Relaxed structures from a DFT study of these cases:
- Br in place of one Pd atom in the top plane of the Pd(111) surface
- Br in place of one Pd atom 2.3 Å below the Pd(111) surface
- Br in place of one Pd atom 4.5 Å below the Pd(111) surface

They can include metastable forms, forms that only their symmetry keeps from distorting, and reference structures, such as a clean host or a free molecule. Many lattices were held, and may come from another functional. Learned potentials proposed many of the starting structures, and made any amorphous part.

A slab (1 Br and 53 Pd atoms), relaxed in rev-vdW-DF2 with the first 18 atoms held:
54
Lattice="8.2915 0 0 -4.1457 7.1806 0 0 0 24.8" pbc="T T F"
Pd 0 1.596 5.5
Pd 2.764 1.596 5.5
Pd 5.528 1.596 5.5
Pd -1.382 3.989 5.5
Pd 1.382 3.989 5.5
Pd 4.146 3.989 5.5
Pd -2.764 6.383 5.5
Pd 0 6.383 5.5
Pd 2.764 6.383 5.5
Pd 1.382 0.798 7.757
Pd 4.146 0.798 7.757
Pd 6.91 0.798 7.757
Pd 0 3.191 7.757
Pd 2.764 3.191 7.757
Pd 5.528 3.191 7.757
Pd -1.382 5.585 7.757
Pd 1.382 5.585 7.757
Pd 4.146 5.585 7.757
Pd 0.002 0.001 9.999
Pd 2.763 0.003 10
Pd 5.532 0.004 10.002
Pd -1.382 2.394 10.004
Pd 1.385 2.393 10.004
Pd 4.148 2.394 10.009
Pd 0.002 4.787 9.998
Pd 2.768 4.786 10.004
Pd 5.528 4.785 10.004
Pd 0.002 1.595 12.249
Pd -2.761 6.379 12.246
Pd 0.006 6.384 12.237
Pd 2.766 6.381 12.248
Pd 2.771 1.595 12.264
Pd 5.528 1.598 12.266
Pd -1.377 3.99 12.251
Pd 1.384 3.989 12.251
Pd 4.147 3.982 12.267
Pd 1.385 0.79 14.48
Pd 4.155 0.813 14.527
Pd 6.906 0.801 14.491
Pd -0.013 3.181 14.5
Pd 2.772 3.172 14.529
Pd 5.519 3.192 14.524
Pd -1.371 5.593 14.486
Pd 1.393 5.571 14.496
Pd 4.143 5.572 14.498
Pd 2.781 0.035 16.722
Pd 8.276 0.012 16.73
Pd 1.328 2.372 16.732
Pd 0.012 4.783 16.747
Pd 1.391 7.133 16.727
Pd 6.837 2.385 16.795
Pd 2.766 4.723 16.792
Pd -2.703 4.875 16.777
Br 4.413 2.977 17.891

A slab (1 Br and 53 Pd atoms), relaxed in rev-vdW-DF2 with the first 18 atoms held:
54
Lattice="8.2915 0 0 -4.1457 7.1806 0 0 0 24.8" pbc="T T F"
Pd 0 1.596 5.5
Pd 2.764 1.596 5.5
Pd 5.528 1.596 5.5
Pd -1.382 3.989 5.5
Pd 1.382 3.989 5.5
Pd 4.146 3.989 5.5
Pd -2.764 6.383 5.5
Pd 0 6.383 5.5
Pd 2.764 6.383 5.5
Pd 1.382 0.798 7.757
Pd 4.146 0.798 7.757
Pd 6.91 0.798 7.757
Pd 0 3.191 7.757
Pd 2.764 3.191 7.757
Pd 5.528 3.191 7.757
Pd -1.382 5.585 7.757
Pd 1.382 5.585 7.757
Pd 4.146 5.585 7.757
Pd 2.763 0 10.005
Pd 5.527 0 10.006
Pd 1.38 2.393 9.995
Pd 4.145 2.393 10.006
Pd 6.908 2.393 9.996
Pd -0.001 4.786 9.995
Pd 2.764 4.788 10.006
Pd 5.525 4.788 10.006
Pd 4.145 7.178 10.006
Pd -0.002 1.599 12.248
Pd 2.754 1.6 12.25
Pd -1.381 3.986 12.248
Pd 1.378 3.987 12.247
Pd -0.002 6.373 12.249
Pd 5.531 1.599 12.253
Pd 4.145 3.987 12.266
Pd -2.763 6.384 12.266
Pd 2.761 6.384 12.266
Pd 1.353 0.798 14.523
Pd 6.938 0.797 14.524
Pd 0 3.192 14.501
Pd 2.75 3.217 14.522
Pd 5.541 3.218 14.523
Pd -1.398 5.561 14.523
Pd 1.397 5.56 14.522
Pd 4.145 5.586 14.53
Br 4.143 0.793 14.725
Pd -1.382 2.395 16.79
Pd 1.378 2.395 16.789
Pd -0.002 4.784 16.79
Pd 2.768 4.791 16.814
Pd 5.519 4.791 16.815
Pd 4.144 7.173 16.815
Pd 4.144 2.427 16.864
Pd -1.413 7.164 16.869
Pd 1.409 7.164 16.866

A slab (1 Br and 53 Pd atoms), relaxed in rev-vdW-DF2 with the first 18 atoms held:
54
Lattice="8.2915 0 0 -4.1457 7.1806 0 0 0 24.8" pbc="T T F"
Pd 0 1.596 5.5
Pd 2.764 1.596 5.5
Pd 5.528 1.596 5.5
Pd -1.382 3.989 5.5
Pd 1.382 3.989 5.5
Pd 4.146 3.989 5.5
Pd -2.764 6.383 5.5
Pd 0 6.383 5.5
Pd 2.764 6.383 5.5
Pd 1.382 0.798 7.757
Pd 4.146 0.798 7.757
Pd 6.91 0.798 7.757
Pd 0 3.191 7.757
Pd 2.764 3.191 7.757
Pd 5.528 3.191 7.757
Pd -1.382 5.585 7.757
Pd 1.382 5.585 7.757
Pd 4.146 5.585 7.757
Pd 0 0.004 10.006
Pd 2.751 0.009 9.991
Pd 5.54 0.009 9.993
Pd -1.38 2.395 10.006
Pd 1.38 2.395 10.006
Pd 4.146 2.396 10.016
Pd -2.764 4.789 10.017
Pd 0 4.774 9.99
Pd 2.764 4.789 10.017
Pd 0.002 1.6 12.275
Pd 2.75 1.624 12.28
Pd 5.546 1.626 12.28
Pd -1.392 3.971 12.28
Pd 1.396 3.97 12.281
Pd 4.147 3.993 12.292
Pd -2.79 6.387 12.281
Br 0.004 6.395 12.34
Pd 2.794 6.387 12.281
Pd 1.382 0.797 14.543
Pd 6.909 0.797 14.543
Pd 0 3.192 14.542
Pd 4.146 0.824 14.583
Pd 2.769 3.194 14.556
Pd 5.524 3.195 14.556
Pd -1.404 5.572 14.586
Pd 1.405 5.57 14.587
Pd 4.146 5.58 14.557
Pd 1.376 2.39 16.809
Pd 4.141 2.393 16.831
Pd 6.906 2.389 16.81
Pd -0.005 4.781 16.83
Pd 2.763 4.782 16.834
Pd 5.519 4.781 16.832
Pd -1.388 7.178 16.829
Pd 1.378 7.177 16.83
Pd 4.141 7.179 16.811
